Relaxed structures from a DFT study of these cases:
- W in place of one Rh atom in the top plane of the Rh(111) surface
- W in place of one Rh atom 2.2 Å below the Rh(111) surface
- W in place of one Rh atom 4.3 Å below the Rh(111) surface

They can include metastable forms, forms that only their symmetry keeps from distorting, and reference structures, such as a clean host or a free molecule. Many lattices were held, and may come from another functional. Learned potentials proposed many of the starting structures, and made any amorphous part.

A slab (53 Rh and 1 W atoms), relaxed in rev-vdW-DF2 with the first 18 atoms held:
54
Lattice="8.0755 0 0 -4.0377 6.9936 0 0 0 24.5" pbc="T T F"
Rh 1.346 0.777 5.5
Rh 4.038 0.777 5.5
Rh 6.73 0.777 5.5
Rh 0 3.108 5.5
Rh 2.692 3.108 5.5
Rh 5.384 3.108 5.5
Rh -1.346 5.439 5.5
Rh 1.346 5.439 5.5
Rh 4.038 5.439 5.5
Rh 0 0 7.698
Rh 2.692 0 7.698
Rh 5.384 0 7.698
Rh -1.346 2.331 7.698
Rh 1.346 2.331 7.698
Rh 4.038 2.331 7.698
Rh -2.692 4.662 7.698
Rh 0 4.662 7.698
Rh 2.692 4.662 7.698
Rh 0.003 1.554 9.878
Rh 2.689 1.554 9.878
Rh 5.384 1.554 9.858
Rh -1.344 3.887 9.878
Rh 1.346 3.885 9.877
Rh 4.036 3.887 9.878
Rh -2.692 6.216 9.885
Rh -0.001 6.213 9.878
Rh 2.693 6.213 9.878
Rh 1.346 0.78 12.092
Rh 4.048 0.783 12.062
Rh 6.72 0.783 12.062
Rh -0.005 3.105 12.098
Rh 2.697 3.105 12.098
Rh 5.384 3.096 12.062
Rh -1.342 5.437 12.092
Rh 1.346 5.445 12.098
Rh 4.035 5.437 12.092
Rh 5.384 0.01 14.27
Rh 1.346 2.336 14.293
Rh 4.047 2.326 14.27
Rh 6.721 2.326 14.27
Rh -2.691 4.669 14.296
Rh 0.004 4.66 14.293
Rh 2.689 4.66 14.293
Rh -4.031 6.99 14.296
Rh -1.351 6.99 14.296
Rh 5.384 1.554 16.429
W -2.692 6.217 16.352
Rh 0.024 1.527 16.459
Rh 2.668 1.527 16.459
Rh -1.357 3.919 16.459
Rh 1.346 3.885 16.451
Rh 4.049 3.919 16.459
Rh -0.035 6.209 16.459
Rh 2.727 6.209 16.459

A slab (53 Rh and 1 W atoms), relaxed in rev-vdW-DF2 with the first 18 atoms held:
54
Lattice="8.0755 0 0 -4.0377 6.9936 0 0 0 24.5" pbc="T T F"
Rh 1.346 0.777 5.5
Rh 4.038 0.777 5.5
Rh 6.73 0.777 5.5
Rh 0 3.108 5.5
Rh 2.692 3.108 5.5
Rh 5.384 3.108 5.5
Rh -1.346 5.439 5.5
Rh 1.346 5.439 5.5
Rh 4.038 5.439 5.5
Rh 0 0 7.698
Rh 2.692 0 7.698
Rh 5.384 0 7.698
Rh -1.346 2.331 7.698
Rh 1.346 2.331 7.698
Rh 4.038 2.331 7.698
Rh -2.692 4.662 7.698
Rh 0 4.662 7.698
Rh 2.692 4.662 7.698
Rh 0 1.556 9.88
Rh 2.694 1.555 9.878
Rh 5.382 1.555 9.878
Rh -1.337 3.89 9.866
Rh 1.337 3.89 9.866
Rh 4.038 3.883 9.878
Rh -2.69 6.215 9.88
Rh 0 6.206 9.866
Rh 2.69 6.215 9.88
Rh 1.344 0.776 12.089
Rh 4.038 0.788 12.092
Rh 6.731 0.776 12.089
Rh 0 3.112 12.098
Rh 2.701 3.103 12.092
Rh 5.375 3.103 12.092
Rh -1.343 5.437 12.098
Rh 1.343 5.437 12.098
Rh 4.038 5.441 12.089
Rh 0 0 14.268
Rh 2.71 0.03 14.274
Rh 5.365 0.03 14.274
Rh 1.382 2.332 14.275
W 4.038 2.331 14.34
Rh 6.695 2.332 14.275
Rh 2.709 4.631 14.274
Rh 5.367 4.632 14.275
Rh 0 4.662 14.281
Rh 0 1.545 16.413
Rh -1.341 3.889 16.437
Rh 1.34 3.889 16.437
Rh -2.7 6.222 16.413
Rh -0.001 6.21 16.437
Rh 2.7 6.221 16.413
Rh 2.706 1.563 16.451
Rh 5.37 1.562 16.451
Rh 4.037 3.869 16.451

A slab (53 Rh and 1 W atoms), relaxed in rev-vdW-DF2 with the first 18 atoms held:
54
Lattice="8.0755 0 0 -4.0377 6.9936 0 0 0 24.5" pbc="T T F"
Rh 1.346 0.777 5.5
Rh 4.038 0.777 5.5
Rh 6.73 0.777 5.5
Rh 0 3.108 5.5
Rh 2.692 3.108 5.5
Rh 5.384 3.108 5.5
Rh -1.346 5.439 5.5
Rh 1.346 5.439 5.5
Rh 4.038 5.439 5.5
Rh 0 0 7.698
Rh 2.692 0 7.698
Rh 5.384 0 7.698
Rh -1.346 2.331 7.698
Rh 1.346 2.331 7.698
Rh 4.038 2.331 7.698
Rh -2.692 4.662 7.698
Rh 0 4.662 7.698
Rh 2.692 4.662 7.698
Rh -0.005 1.551 9.885
Rh 2.692 1.562 9.883
Rh 5.388 1.551 9.885
Rh -1.346 3.895 9.892
Rh 1.352 3.882 9.883
Rh 4.031 3.882 9.883
Rh -2.684 6.212 9.892
Rh -0.008 6.212 9.893
Rh 2.692 6.222 9.885
Rh 1.361 0.752 12.099
Rh 4.023 0.752 12.099
Rh 6.729 0.777 12.097
Rh -0.014 3.134 12.099
Rh 2.692 3.108 12.098
Rh 5.398 3.134 12.099
W -1.346 5.439 12.1
Rh 1.316 5.439 12.099
Rh 4.067 5.439 12.099
Rh 5.387 0.002 14.281
Rh 8.072 0.002 14.281
Rh 1.351 2.334 14.284
Rh 4.032 2.334 14.284
Rh 6.729 2.327 14.281
Rh -2.683 4.668 14.282
Rh -0.009 4.667 14.282
Rh 2.692 4.656 14.284
Rh -1.346 6.983 14.282
Rh 0.007 1.558 16.433
Rh 5.376 1.558 16.433
Rh -1.346 3.885 16.445
Rh -2.692 6.217 16.445
Rh 0 6.217 16.445
Rh 2.692 6.208 16.433
Rh 2.692 1.571 16.473
Rh 1.36 3.877 16.473
Rh 4.023 3.877 16.473
